Relaxed crystal structures

In2TiO5 (Pnma), relaxed in r2SCANh:
{"group": "Pnma", "cell": {"a": 7.251, "b": 3.49, "c": 14.898}, "sites": [["In", "4c", 0.0999, 0.25, 0.0836], ["In", "4c", 0.1724, 0.25, 0.7395], ["Ti", "4c", 0.1088, 0.25, 0.4223], ["O", "4c", 0.2409, 0.25, 0.3196], ["O", "4c", 0.3464, 0.25, 0.4956], ["O", "4c", 0.3714, 0.25, 0.1488], ["O", "4c", 0.427, 0.25, 0.9544], ["O", "4c", 0.4391, 0.25, 0.6756]]}

CaTi2O5 (Pmmn), relaxed in r2SCANh:
{"group": "Pmmn", "origin": 2, "cell": {"a": 11.568, "b": 3.602, "c": 4.899}, "sites": [["Ca", "2b", 0.25, 0.75, 0.863], ["Ti", "4f", 0.4018, 0.25, 0.3946], ["O", "2a", 0.25, 0.25, 0.5408], ["O", "4f", 0.5755, 0.25, 0.4684], ["O", "4f", 0.373, 0.25, 0.0544]]}

TiB2O5 (Amm2), relaxed in r2SCANh:
{"group": "Amm2", "cell": {"a": 3.095, "b": 12.853, "c": 4.227}, "sites": [["Ti", "2b", 0.5, 0, 0.769], ["B", "4d", 0, 0.1992, -0.0311], ["O", "2b", 0.5, 0, 0.3846], ["O", "4d", 0, 0.1005, 0.8521], ["O", "4d", 0, 0.2131, 0.2879]]}

Sb2SiO5 (Cmc21), relaxed in r2SCANh:
{"group": "Cmc2_1", "cell": {"a": 16.373, "b": 5.002, "c": 5.343}, "sites": [["Sb", "8b", 0.1588, 0.1941, 0.275], ["Si", "4a", 0, 0.6911, 0.2108], ["O", "4a", 0, 0.5246, 0.4761], ["O", "8b", 0.0818, 0.8698, 0.1844], ["O", "8b", 0.2796, 0.4353, 0.4758]]}

Li2Sr4(O2)5 (C2/m), relaxed in r2SCANh:
{"group": "C2/m", "cell": {"a": 7.613, "b": 3.473, "c": 15.851, "beta": 104.72}, "sites": [["Li", "4i", 0.1622, 0, 0.0519], ["Sr", "4i", 0.504, 0, 0.1942], ["Sr", "4i", 0.8354, 0, 0.398], ["O", "4i", 0.9215, 0, 0.0723], ["O", "4i", 0.7678, 0, 0.1135], ["O", "4i", 0.2429, 0, 0.2724], ["O", "4i", 0.0986, 0, 0.3197], ["O", "4i", 0.573, 0, 0.4769]]}

HgSi2O5 (P21/c), relaxed in r2SCANh:
{"group": "P2_1/c", "cell": {"a": 8.46, "b": 6.127, "c": 4.88, "beta": 112.39}, "sites": [["Hg", "2b", 0.5, 0, 0], ["Si", "4e", 0.1864, 0.8986, 0.1681], ["O", "2a", 0, 0, 0], ["O", "4e", 0.2049, 0.8239, 0.4987], ["O", "4e", 0.337, 0.0665, 0.194]]}

HgTi2O5 (P-1), relaxed in r2SCANh:
{"group": "P-1", "cell": {"a": 6.424, "b": 3.717, "c": 9.528, "alpha": 96.21, "beta": 107.62, "gamma": 107.31}, "sites": [["Hg", "2i", 0.2566, 0.6317, 0.4921], ["Ti", "2i", 0.2155, 0.1414, 0.1478], ["Ti", "2i", 0.6285, 0.8583, 0.1535], ["O", "2i", 0.2965, 0.2334, 0.3528], ["O", "2i", 0.7723, 0.9912, 0.3516], ["O", "2i", 0.5416, 0.3017, 0.1111], ["O", "2i", 0.8919, 0.9711, 0.092], ["O", "2i", 0.2942, 0.6858, 0.1461]]}

Hg2WO5 (P1), relaxed in r2SCAN:
{"group": "P1", "cell": {"a": 6.387, "b": 3.882, "c": 6.463, "alpha": 101.82, "beta": 90.42, "gamma": 78.76}, "sites": [["W", "1a", 0, 0.04, 0], ["Hg", "1a", 0.0011, 0.4746, 0.4998], ["Hg", "1a", 0.4997, 0.4831, 0.0108], ["O", "1a", -0.0019, 0.4969, -0.001], ["O", "1a", 0.1002, 0.0289, 0.2821], ["O", "1a", 0.9124, 0.9224, 0.7175], ["O", "1a", 0.7137, 0.1121, 0.1131], ["O", "1a", 0.2902, 0.8525, 0.9067]]}

HgTi2O5 (P-1), relaxed in r2SCANh:
{"group": "P-1", "cell": {"a": 5.684, "b": 3.767, "c": 8.008, "alpha": 97.87, "beta": 103.48, "gamma": 109.08}, "sites": [["Hg", "1g", 0, 0.5, 0.5], ["Ti", "2i", 0.727, 0.887, 0.0883], ["O", "1a", 0, 0, 0], ["O", "2i", 0.8297, 0.9978, 0.3249], ["O", "2i", 0.6417, 0.3369, 0.0586]]}

Hg2ReO5 (P-1), relaxed in r2SCAN:
{"group": "P-1", "cell": {"a": 9.245, "b": 6.577, "c": 5.311, "alpha": 84.38, "beta": 90.86, "gamma": 106.66}, "sites": [["Hg", "1d", 0.5, 0, 0], ["Hg", "1e", 0.5, 0.5, 0], ["Hg", "2i", 0.1391, 0.0863, 0.9511], ["Re", "2i", 0.7682, 0.3268, 0.5058], ["O", "2i", 0.3795, 0.2091, 0.906], ["O", "2i", 0.7528, 0.3427, 0.8293], ["O", "2i", 0.5871, 0.2691, 0.3847], ["O", "2i", 0.876, 0.5658, 0.356], ["O", "2i", 0.8408, 0.1196, 0.4569]]}

HgTi2O5 (P-1), relaxed in r2SCANh:
{"group": "P-1", "cell": {"a": 5.639, "b": 3.769, "c": 7.735, "alpha": 83.75, "beta": 85.42, "gamma": 109.53}, "sites": [["Hg", "1f", 0.5, 0, 0.5], ["Ti", "2i", 0.6707, 0.8138, 0.0907], ["O", "1a", 0, 0, 0], ["O", "2i", 0.6268, 0.7369, 0.3258], ["O", "2i", 0.5971, 0.2837, 0.065]]}

HgTi2O5 (P-1), relaxed in r2SCANh:
{"group": "P-1", "cell": {"a": 9.975, "b": 3.788, "c": 8.685, "alpha": 96.98, "beta": 125.76, "gamma": 89.83}, "sites": [["Hg", "2i", 0.3288, 0.7327, 0.4772], ["Ti", "2i", 0.1424, 0.259, 0.0528], ["Ti", "2i", 0.6396, 0.7869, 0.1381], ["O", "2i", 0.1872, 0.2149, 0.8804], ["O", "2i", 0.3272, 0.3348, 0.2991], ["O", "2i", 0.6892, 0.851, 0.373], ["O", "2i", 0.0938, 0.7631, 0.0516], ["O", "2i", 0.5902, 0.2736, 0.0872]]}

HgTi2O5 (P-1), relaxed in r2SCANh:
{"group": "P-1", "cell": {"a": 10.63, "b": 3.662, "c": 9.271, "alpha": 96.7, "beta": 112.8, "gamma": 92.43}, "sites": [["Hg", "1f", 0.5, 0, 0.5], ["Hg", "2i", 0.1735, 0.479, 0.4919], ["Ti", "2i", 0.1521, 0.0387, 0.1502], ["Ti", "2i", 0.3816, 0.5548, 0.0985], ["Ti", "2i", 0.1792, 0.9634, 0.826], ["O", "1e", 0.5, 0.5, 0], ["O", "2i", 0.0348, 0.9642, 0.8832], ["O", "2i", 0.191, 0.5427, 0.1353], ["O", "2i", 0.3156, 0.0383, 0.0664], ["O", "2i", 0.2338, 0.4716, 0.8541], ["O", "2i", 0.2267, 0.0899, 0.3638], ["O", "2i", 0.4874, 0.6588, 0.3064], ["O", "2i", 0.1183, 0.8733, 0.6155]]}

HgTi2O5 (P-1), relaxed in r2SCANh:
{"group": "P-1", "cell": {"a": 6.395, "b": 3.745, "c": 8.662, "alpha": 85.17, "beta": 93.9, "gamma": 89.08}, "sites": [["Hg", "2i", 0.2055, 0.4918, 0.4121], ["Ti", "2i", 0.1965, 0.2323, 0.0595], ["Ti", "2i", 0.7365, 0.2129, 0.2195], ["O", "2i", 0.1465, 0.7441, 0.0121], ["O", "2i", 0.761, 0.7235, 0.1707], ["O", "2i", 0.067, 0.1901, 0.2562], ["O", "2i", 0.6972, 0.1965, 0.4238], ["O", "2i", 0.4537, 0.2268, 0.1441]]}
